Relaxed crystal structures

Ga2SiS (P-3m1), relaxed in r2SCAN+rVV10:
{"group": "P-3m1", "cell": {"a": 3.639, "c": 14.83}, "sites": [["Si", "2c", 0, 0, 0.077], ["Ga", "2d", "1/3", "2/3", 0.1591], ["Ga", "2d", "1/3", "2/3", 0.3231], ["S", "2d", "1/3", "2/3", 0.6064]]}

InSiS3 (I4/m), relaxed in r2SCAN+rVV10:
{"group": "I4/m", "cell": {"a": 7.657, "c": 17.892}, "sites": [["In", "4d", 0, 0.5, 0.25], ["In", "4e", 0, 0, 0.2199], ["Si", "8g", 0, 0.5, 0.0783], ["S", "8h", 0.1484, 0.35, 0], ["S", "16i", 0.1564, 0.3401, 0.3488]]}

Y2SiS (I41/amd), relaxed in r2SCAN+rVV10:
{"group": "I4_1/amd", "origin": 2, "cell": {"a": 5.687, "c": 11.403}, "sites": [["Y", "8e", 0, 0.25, 0.1256], ["Si", "4a", 0, 0.75, 0.125], ["S", "4b", 0, 0.25, 0.375]]}
